Relaxed surfaces of KBaMn3As3 (P4/nmm)

Miller indices refer to the conventional cell with roughly a = 4.2 Å, c = 21.2 Å. A slab's termination, or an adsorbate's site, needn't be the most stable one. Unless it was free, the lattice is the bulk crystal's, which may come from another functional.

A (001) slab (6 As, 2 Ba, 2 K and 6 Mn atoms), relaxed in r2SCAN+rVV10 with the first 8 atoms held:
16
Lattice="4.1962 0 0 0 4.1962 0 0 0 34.7015" pbc="T T F"
As 1.049 1.049 12.175
Ba 3.147 3.147 14.042
As 1.049 1.049 15.9
Mn 3.147 1.049 17.351
Mn 1.049 3.147 17.351
As 3.147 3.147 18.801
Ba 1.049 1.049 20.659
As 3.147 3.147 22.526
K 1.049 1.049 7.863
As 3.147 3.147 9.256
Mn 3.147 1.049 10.723
Mn 1.049 3.147 10.723
Mn 3.147 1.049 23.979
Mn 1.049 3.147 23.979
As 1.049 1.049 25.446
K 3.147 3.147 26.839

A (101) slab (18 As, 6 Ba, 6 K and 18 Mn atoms), relaxed in r2SCAN+rVV10:
48
Lattice="4.1962 0 0 0 21.6181 0 0 0 28.1981" pbc="T T F"
As 1.049 4.553 8.04
K 1.049 9.103 8.326
Mn 3.147 5.794 8.366
As 3.147 19.265 8.851
Mn 1.049 20.518 9.174
As 1.049 12.411 9.412
Ba 3.147 2.613 9.761
Mn 3.147 13.629 9.801
Mn 1.049 5.868 10.202
As 3.147 7.361 10.352
Ba 1.049 17.284 10.495
Mn 3.147 20.517 11.04
As 1.049 0.358 11.258
K 3.147 10.706 11.254
Mn 1.049 13.534 11.709
As 3.147 14.992 11.97
As 1.049 4.104 12.086
Mn 3.147 5.553 12.275
K 1.049 8.275 12.752
As 3.147 18.713 12.867
Mn 1.049 20.162 13.062
As 1.049 11.744 13.601
Ba 3.147 1.885 13.744
Mn 3.147 13.197 13.801
Mn 1.049 5.164 14.4
Ba 1.049 16.478 14.461
As 3.147 6.618 14.601
Mn 3.147 19.815 15.138
As 1.049 21.264 15.333
K 3.147 10.079 15.448
Mn 1.049 12.807 15.928
As 3.147 14.256 16.116
As 1.049 3.365 16.228
Mn 3.147 4.825 16.491
As 3.147 17.998 16.94
K 1.049 7.655 16.951
Mn 1.049 19.458 17.158
Ba 3.147 1.078 17.711
As 1.049 10.996 17.849
Mn 3.147 12.489 17.999
Mn 1.049 4.728 18.397
Ba 1.049 15.746 18.442
As 3.147 5.947 18.787
Mn 3.147 19.454 19.026
As 1.049 20.706 19.348
Mn 1.049 12.563 19.834
K 3.147 9.253 19.872
As 3.147 13.803 20.162

A (102) slab (18 As, 6 Ba, 6 K and 18 Mn atoms), relaxed in r2SCAN+rVV10 with the first 18 atoms held:
48
Lattice="4.1962 0 0 0 22.8071 0 0 0 27.6176" pbc="T T F"
As 1.049 10.252 11.802
As 3.147 4.834 11.914
Mn 3.147 11.626 12.345
As 3.147 17.212 12.3
As 1.049 1.338 12.787
Mn 1.049 18.561 12.833
Mn 3.147 2.689 13.321
K 3.147 8.229 13.258
Ba 1.049 14.713 13.567
Ba 3.147 21.637 14.051
Mn 1.049 10.854 14.296
K 1.049 5.314 14.36
As 3.147 12.204 14.831
Mn 3.147 17.789 14.784
Mn 1.049 1.917 15.272
As 1.049 19.137 15.318
As 1.049 8.708 15.704
As 3.147 3.29 15.816
As 1.049 12.334 7.925
As 3.147 18.515 8.473
Mn 3.147 13.274 8.654
As 1.049 2.651 8.978
K 3.147 10.056 8.999
Mn 1.049 19.669 9.034
Mn 3.147 3.728 9.624
Ba 1.049 16.252 9.716
K 1.049 6.564 10.072
Ba 3.147 0.323 10.26
Mn 1.049 12.508 10.456
Mn 3.147 19.308 10.864
As 3.147 13.826 11.092
Mn 1.049 3.43 11.39
As 1.049 20.678 11.364
Mn 3.147 10.113 16.227
As 3.147 15.672 16.254
As 1.049 22.524 16.525
Mn 1.049 17.042 16.754
Mn 3.147 1.035 17.162
Ba 1.049 13.22 17.357
K 3.147 6.979 17.544
Ba 3.147 20.098 17.901
Mn 1.049 9.815 17.993
K 1.049 3.486 18.617
As 3.147 10.892 18.639
Mn 3.147 16.681 18.583
Mn 1.049 0.27 18.964
As 1.049 17.835 19.145
As 3.147 1.209 19.693

A (103) slab (18 As, 6 Ba, 6 K and 18 Mn atoms), relaxed in r2SCAN+rVV10 with the first 18 atoms held:
48
Lattice="4.1962 0 0 0 24.6618 0 0 0 26.7538" pbc="T T F"
As 1.049 1.773 11.508
As 3.147 14.321 11.637
As 1.049 10.731 11.946
Mn 3.147 3.022 12.25
Ba 3.147 23.758 12.359
Mn 3.147 19.842 12.475
Mn 3.147 12.001 12.7
K 3.147 8.503 13.063
As 1.049 21.09 13.215
As 3.147 17.524 13.539
K 1.049 5.449 13.691
Mn 1.049 1.951 14.054
Mn 1.049 18.772 14.279
Ba 1.049 14.856 14.394
Mn 1.049 10.93 14.504
As 3.147 3.221 14.808
As 1.049 24.293 15.117
As 3.147 12.179 15.246
As 1.049 3.556 7.938
As 1.049 13.246 8.322
Mn 3.147 4.549 8.708
Ba 3.147 1.07 8.889
Mn 3.147 21.814 9.11
K 3.147 10.876 9.165
Mn 3.147 14.137 9.151
K 1.049 7.315 9.524
As 1.049 23.093 9.49
As 3.147 19.472 9.965
Mn 1.049 4.047 10.426
Mn 1.049 20.779 10.648
Mn 1.049 13.118 10.87
Ba 1.049 17.042 10.894
As 3.147 5.381 11.113
As 1.049 8.571 15.641
Mn 3.147 0.834 15.884
Ba 3.147 21.572 15.86
Mn 3.147 17.835 16.106
Mn 3.147 9.905 16.328
As 1.049 19.142 16.789
K 3.147 6.637 17.231
As 3.147 15.521 17.263
K 1.049 3.077 17.589
Mn 1.049 16.8 17.644
Mn 1.049 24.478 17.603
Ba 1.049 12.882 17.865
Mn 1.049 9.403 18.046
As 3.147 0.708 18.432
As 3.147 10.396 18.816

A (112) slab (24 As, 8 Ba, 8 K and 24 Mn atoms, net moment 0.2 μB), relaxed in r2SCAN+rVV10:
64
Lattice="5.9343 0 0 0 22.0216 0 0 0 26.6083" pbc="T T F"
K 2.841 13.036 6.938
Mn 4.638 5.354 7.87
As 2.963 0.126 8.067
Mn 1.434 5.431 8.089
As 5.804 13.008 8.32
Ba 5.928 1.723 8.418
As 2.999 3.775 8.93
Mn 1.597 20.457 9.163
Mn 4.32 20.454 9.166
As 3.046 15.126 9.346
Ba 0.027 16.512 9.498
As 0.007 6.715 9.619
K 2.997 8.117 9.784
As 2.96 18.552 10.071
Mn 1.499 13.331 10.225
Mn 4.398 13.329 10.221
K 0.012 10.287 10.29
Mn 1.508 4.867 10.787
Mn 4.453 4.885 10.756
As 5.929 21.362 10.834
As 2.982 11.426 11.139
Ba 2.96 1.235 11.341
As 5.932 3.067 11.736
Mn 1.491 19.567 11.891
Mn 4.433 19.572 11.895
As 5.909 14.152 12.081
Ba 2.964 16.016 12.505
As 2.988 5.926 12.565
As 5.929 17.794 12.917
K 0.016 7.211 12.971
Mn 4.446 12.33 13.023
Mn 1.494 12.35 13.006
Mn 1.479 4.095 13.585
Mn 4.461 4.074 13.602
K 2.983 9.213 13.637
As 2.962 20.652 13.691
As 0.021 10.499 14.043
Ba 5.931 0.409 14.104
As 2.941 2.273 14.528
Mn 1.466 18.875 14.714
Mn 4.458 18.879 14.717
As 2.964 13.358 14.872
Ba 5.927 15.189 15.267
As 0.015 4.999 15.469
Mn 4.476 11.557 15.822
As 2.962 17.084 15.774
Mn 1.486 11.54 15.853
K 2.979 6.138 16.318
Mn 1.431 3.096 16.387
Mn 4.466 3.094 16.384
As 5.927 19.894 16.537
K 0.03 8.308 16.824
As 2.974 9.709 16.989
Ba 2.994 21.934 17.11
As 0.079 1.299 17.262
Mn 1.352 17.992 17.442
Mn 4.564 17.989 17.445
As 0.032 12.649 17.678
Ba 2.961 14.701 18.19
As 2.837 3.417 18.289
Mn 4.401 10.994 18.519
As 5.93 16.299 18.542
Mn 1.67 11.071 18.738
K 5.808 3.389 19.67

A (110) slab (24 As, 8 Ba, 8 K and 24 Mn atoms), relaxed in r2SCAN+rVV10 with the first 22 atoms held:
64
Lattice="5.9343 0 0 0 21.2069 0 0 0 27.6686" pbc="T T F"
Mn 1.484 0 12.351
Mn 4.451 0 12.351
Mn 1.484 6.628 12.351
Mn 4.451 6.628 12.351
Mn 1.484 14.579 12.351
Mn 4.451 14.579 12.351
As 2.967 1.45 13.834
Ba 0 3.308 13.834
As 2.967 5.176 13.834
As 0 8.105 13.834
K 2.967 9.451 13.834
K 0 11.756 13.834
As 2.967 13.102 13.834
As 0 16.031 13.834
Ba 2.967 17.899 13.834
As 0 19.757 13.834
Mn 1.484 0 15.318
Mn 4.451 0 15.318
Mn 1.484 6.628 15.318
Mn 4.451 6.628 15.318
Mn 1.484 14.579 15.318
Mn 4.451 14.579 15.318
K 2.968 9.224 7.218
K 5.934 11.983 7.218
As 0.001 8.141 7.89
As 2.966 13.066 7.89
Mn 4.451 0 9.388
Mn 1.369 6.836 9.419
Mn 4.568 6.835 9.42
Mn 1.598 14.371 9.419
Mn 4.334 14.372 9.42
Mn 1.484 0 9.622
As 0.003 5.206 10.829
K 0.001 9.63 10.783
K 2.967 11.577 10.783
As 2.964 16.001 10.829
As 5.917 1.495 10.863
Ba 2.978 3.372 10.904
As 2.968 8.108 10.86
As 5.933 13.099 10.86
Ba 5.924 17.835 10.904
As 2.984 19.712 10.863
As 0.022 1.442 16.751
Ba 2.97 3.146 16.777
As 5.931 5.118 16.75
As 2.971 16.089 16.75
Ba 5.931 18.06 16.777
As 2.945 19.765 16.751
As 2.965 8.043 16.908
As 0.003 13.164 16.908
K 5.931 9.386 17.159
K 2.97 11.82 17.159
Mn 4.451 0 18.189
Mn 1.603 6.317 18.214
Mn 4.305 6.301 18.21
Mn 1.365 14.89 18.214
Mn 4.596 14.906 18.21
Mn 1.484 0 18.273
As 2.9 1.267 19.715
As 2.958 4.895 19.652
As 0.009 16.312 19.652
As 0.067 19.94 19.715
Ba 5.928 3.03 19.821
Ba 2.973 18.176 19.821

A (110) slab (24 As, 8 Ba, 8 K and 24 Mn atoms, net moment 3.8 μB), relaxed in r2SCAN+rVV10 with the first 32 atoms held:
64
Lattice="5.9343 0 0 0 21.2069 0 0 0 26.185" pbc="T T F"
As 0 1.45 10.867
Ba 2.967 3.308 10.867
As 0 5.176 10.867
As 2.967 8.105 10.867
K 0 9.451 10.867
K 2.967 11.756 10.867
As 0 13.102 10.867
As 2.967 16.031 10.867
Ba 0 17.899 10.867
As 2.967 19.757 10.867
Mn 1.484 0 12.351
Mn 4.451 0 12.351
Mn 1.484 6.628 12.351
Mn 4.451 6.628 12.351
Mn 1.484 14.579 12.351
Mn 4.451 14.579 12.351
As 2.967 1.45 13.834
Ba 0 3.308 13.834
As 2.967 5.176 13.834
As 0 8.105 13.834
K 2.967 9.451 13.834
K 0 11.756 13.834
As 2.967 13.102 13.834
As 0 16.031 13.834
Ba 2.967 17.899 13.834
As 0 19.757 13.834
Mn 1.484 0 15.318
Mn 4.451 0 15.318
Mn 1.484 6.628 15.318
Mn 4.451 6.628 15.318
Mn 1.484 14.579 15.318
Mn 4.451 14.579 15.318
K 3.065 8.283 6.778
K 5.836 12.924 6.778
Ba 5.93 3.3 7.909
As 0.111 7.779 7.928
As 2.856 13.428 7.928
Ba 2.971 17.906 7.909
As 2.871 1.454 8.022
As 2.876 5.081 8.017
As 0.092 16.126 8.017
As 0.096 19.753 8.022
Mn 1.484 0 9.376
Mn 4.451 0 9.378
Mn 4.41 6.535 9.42
Mn 1.518 6.565 9.39
Mn 1.449 14.642 9.39
Mn 4.492 14.671 9.42
As 5.92 1.479 16.817
Ba 2.999 3.273 16.757
As 0.01 5.128 16.779
As 2.957 16.079 16.779
Ba 5.903 17.934 16.757
As 2.981 19.728 16.817
As 2.982 8.113 16.879
As 5.92 13.094 16.879
K 0.031 9.485 17.136
K 2.936 11.722 17.136
Mn 1.484 0 18.074
Mn 1.677 6.341 18.2
Mn 4.516 6.636 18.213
Mn 4.386 14.571 18.213
Mn 1.29 14.866 18.2
Mn 4.451 0 18.294

A (113) slab (24 As, 8 Ba, 8 K and 24 Mn atoms, net moment 1.2 μB), relaxed in r2SCAN+rVV10 with the first 28 atoms held:
64
Lattice="5.9343 0 0 2.9671 22.9993 0 0 0 26.5833" pbc="T T F"
Mn 1.484 4.963 11.272
Mn 4.451 4.963 11.272
Ba 5.934 1.328 11.355
Mn 4.451 20.703 11.443
Mn 7.418 20.703 11.443
Ba 2.967 17.078 11.53
Mn 4.451 13.443 11.613
Mn 7.418 13.443 11.613
K 2.967 10.266 11.889
As 2.967 3.05 12.078
As 5.934 18.791 12.249
As 5.934 11.506 12.409
As 5.934 5.751 13.212
As 2.967 21.466 13.372
As 2.967 14.208 13.543
K 2.967 6.992 13.732
Mn 1.484 3.815 14.008
Mn 4.451 3.815 14.008
Ba 2.967 0.18 14.091
Mn 4.451 19.554 14.178
Mn 7.418 19.554 14.178
Mn 4.451 12.294 14.349
Mn 7.418 12.294 14.349
Ba 5.934 15.929 14.266
K 5.934 9.117 14.625
As 5.934 1.901 14.814
As 2.967 17.643 14.985
As 2.967 10.358 15.145
K 3.004 8.885 7.28
As 5.935 0.714 7.966
As 2.968 16.509 8.136
Mn 4.436 6.01 8.49
Ba 2.97 2.32 8.559
Mn 1.372 6.122 8.574
Ba 5.935 18.126 8.788
Mn 4.336 21.914 8.841
Mn 7.531 21.913 8.837
K 5.94 11.546 8.983
Mn 4.327 14.705 8.998
Mn 7.545 14.705 8.998
As 5.927 4.174 9.343
As 2.967 19.919 9.52
As 2.969 12.668 9.618
As 2.959 6.926 10.383
As 5.935 22.603 10.625
As 5.935 15.347 10.786
K 5.918 8.16 10.949
As 3.089 4.563 15.981
As 5.93 20.358 16.105
As 5.935 13.026 16.283
Mn 1.582 2.71 16.534
Mn 4.565 18.348 16.773
Mn 7.298 18.348 16.768
Mn 4.492 2.493 16.853
K 6.017 5.789 16.903
Ba 2.954 22.135 16.949
Mn 4.558 11.007 16.978
Mn 7.321 11.013 16.979
Ba 2.967 14.917 17.035
As 5.934 16.533 17.617
As 2.711 0.879 17.691
As 5.947 9.238 17.924
As 0.492 1.945 18.579
K 2.986 8.167 18.638
